Relaxed structures from a DFT study of C2H5 adsorbed on Si/Ti-terminated Ti5Si3(0001)

They can include metastable forms and reference structures, such as a clean host or a free molecule. Learned potentials proposed many of the starting structures, and made any amorphous part.

A slab (C2H5Si36Ti54, net moment 0.7 μB), relaxed in rev-vdW-DF2 with the first 48 atoms held:
97
Lattice="12.894 0 0 -6.447 11.1665 0 0 0 25" pbc="T T F"
Si 6.447 0.807 6
Si 2.525 1.458 6
Si 10.369 1.458 6
Ti 0 1.858 6
Ti 4.838 2.793 6
Ti 8.056 2.793 6
Si 0 4.529 6
Si 3.922 5.18 6
Si 8.972 5.18 6
Ti 6.447 5.58 6
Ti -1.609 6.515 6
Ti 1.609 6.515 6
Si 6.447 8.251 6
Si -2.525 8.902 6
Si 2.525 8.902 6
Ti 0 9.303 6
Ti -4.838 10.237 6
Ti 4.838 10.237 6
Ti 4.298 0 7.276
Ti 8.596 0 7.276
Ti -2.149 3.722 7.276
Ti 2.149 3.722 7.276
Ti -4.298 7.444 7.276
Ti 4.298 7.444 7.276
Ti 1.609 0.929 8.552
Ti 11.285 0.929 8.552
Ti 6.447 1.864 8.552
Si 3.922 2.264 8.552
Si 8.972 2.264 8.552
Si 0 2.915 8.552
Ti 4.838 4.651 8.552
Ti 8.056 4.651 8.552
Ti 0 5.586 8.552
Si -2.525 5.987 8.552
Si 2.525 5.987 8.552
Si 6.447 6.637 8.552
Ti -1.609 8.373 8.552
Ti 1.609 8.373 8.552
Ti 6.447 9.308 8.552
Si -3.922 9.709 8.552
Si 3.922 9.709 8.552
Si 0 10.36 8.552
Ti 4.298 0 9.829
Ti 8.596 0 9.829
Ti -2.149 3.722 9.829
Ti 2.149 3.722 9.829
Ti -4.298 7.444 9.829
Ti 4.298 7.444 9.829
Ti 4.871 2.815 11.042
Ti 8.022 2.816 11.041
Ti 6.447 5.545 11.032
Si 6.447 0.777 11.131
Si 2.565 1.481 11.119
Si 10.328 1.481 11.119
Ti 0 1.828 11.08
Si 0 4.499 11.086
Si 3.893 5.197 11.107
Si 9 5.196 11.106
Ti -1.581 6.53 11.086
Ti 1.58 6.53 11.084
Si 6.447 8.2 11.121
Si -2.551 8.914 11.087
Si 2.55 8.914 11.087
Ti 0 9.27 11.085
Ti -4.864 10.249 11.082
Ti 4.864 10.249 11.083
Ti 2.126 3.75 12.54
Ti -2.127 3.752 12.54
Ti -4.258 7.438 12.541
Ti 4.258 7.441 12.541
Ti -2.136 11.127 12.536
Ti 2.138 11.126 12.536
Ti 1.59 0.911 13.467
Ti 11.304 0.912 13.467
Ti 6.447 1.961 13.536
Ti 4.909 4.586 13.476
Ti 7.985 4.586 13.478
Ti 0 5.569 13.475
Si 6.447 6.657 13.546
Ti -1.619 8.373 13.472
Ti 1.618 8.372 13.471
Ti 6.448 9.319 13.477
Si 3.894 2.24 13.564
Si 9 2.24 13.562
Si -0.001 2.874 13.691
Si -2.504 5.991 13.706
Si 2.506 5.99 13.702
Si -3.952 9.718 13.691
Si 3.953 9.719 13.694
Si 0 10.328 13.692
C 6.445 3.703 15.087
H 5.571 4.329 15.439
H 7.32 4.328 15.44
H 6.448 1.428 15.469
C 6.446 2.446 15.979
H 5.548 2.395 16.609
H 7.344 2.398 16.61

A slab (C2H5Si36Ti54, net moment 2.8 μB), relaxed in rev-vdW-DF2 with the first 48 atoms held:
97
Lattice="12.894 0 0 -6.447 11.1665 0 0 0 25" pbc="T T F"
Si 6.447 0.807 6
Si 2.525 1.458 6
Si 10.369 1.458 6
Ti 0 1.858 6
Ti 4.838 2.793 6
Ti 8.056 2.793 6
Si 0 4.529 6
Si 3.922 5.18 6
Si 8.972 5.18 6
Ti 6.447 5.58 6
Ti -1.609 6.515 6
Ti 1.609 6.515 6
Si 6.447 8.251 6
Si -2.525 8.902 6
Si 2.525 8.902 6
Ti 0 9.303 6
Ti -4.838 10.237 6
Ti 4.838 10.237 6
Ti 4.298 0 7.276
Ti 8.596 0 7.276
Ti -2.149 3.722 7.276
Ti 2.149 3.722 7.276
Ti -4.298 7.444 7.276
Ti 4.298 7.444 7.276
Ti 1.609 0.929 8.552
Ti 11.285 0.929 8.552
Ti 6.447 1.864 8.552
Si 3.922 2.264 8.552
Si 8.972 2.264 8.552
Si 0 2.915 8.552
Ti 4.838 4.651 8.552
Ti 8.056 4.651 8.552
Ti 0 5.586 8.552
Si -2.525 5.987 8.552
Si 2.525 5.987 8.552
Si 6.447 6.637 8.552
Ti -1.609 8.373 8.552
Ti 1.609 8.373 8.552
Ti 6.447 9.308 8.552
Si -3.922 9.709 8.552
Si 3.922 9.709 8.552
Si 0 10.36 8.552
Ti 4.298 0 9.829
Ti 8.596 0 9.829
Ti -2.149 3.722 9.829
Ti 2.149 3.722 9.829
Ti -4.298 7.444 9.829
Ti 4.298 7.444 9.829
Si 6.451 0.769 11.096
Si 2.554 1.47 11.086
Si 10.339 1.475 11.092
Ti 0.001 1.822 11.081
Ti 4.867 2.799 11.08
Ti 8.024 2.812 11.088
Si -0.004 4.489 11.091
Si 3.903 5.191 11.088
Si 9.006 5.195 11.096
Ti 6.457 5.552 11.08
Ti -1.582 6.529 11.072
Ti 1.579 6.533 11.1
Si 6.451 8.22 11.086
Si -2.553 8.918 11.089
Si 2.557 8.926 11.091
Ti 0.001 9.272 11.072
Ti -4.863 10.252 11.078
Ti 4.869 10.254 11.081
Ti 8.605 0.006 12.543
Ti 2.159 3.702 12.529
Ti 10.744 3.712 12.543
Ti -4.293 7.443 12.539
Ti 4.32 7.445 12.529
Ti -2.146 11.163 12.539
Ti 4.89 4.621 13.423
Ti 1.625 0.939 13.463
Ti 11.278 0.933 13.47
Ti 6.45 1.84 13.479
Ti 8.079 4.66 13.479
Ti 0.014 5.597 13.461
Ti -1.616 8.377 13.458
Ti 1.607 8.356 13.461
Ti 6.447 9.29 13.463
Si 2.546 5.975 13.618
Si 3.962 2.277 13.687
Si 8.938 2.284 13.686
Si 0.003 2.885 13.674
Si -2.483 5.997 13.667
Si 6.456 6.596 13.687
Si -3.953 9.727 13.671
Si 3.95 9.721 13.674
Si 0.012 10.318 13.667
C 1.475 6.593 15.242
H 0.43 6.188 15.418
H 1.303 7.701 15.417
H 2.421 5.019 16.426
C 2.31 6.112 16.448
H 3.313 6.563 16.425
H 1.826 6.392 17.396
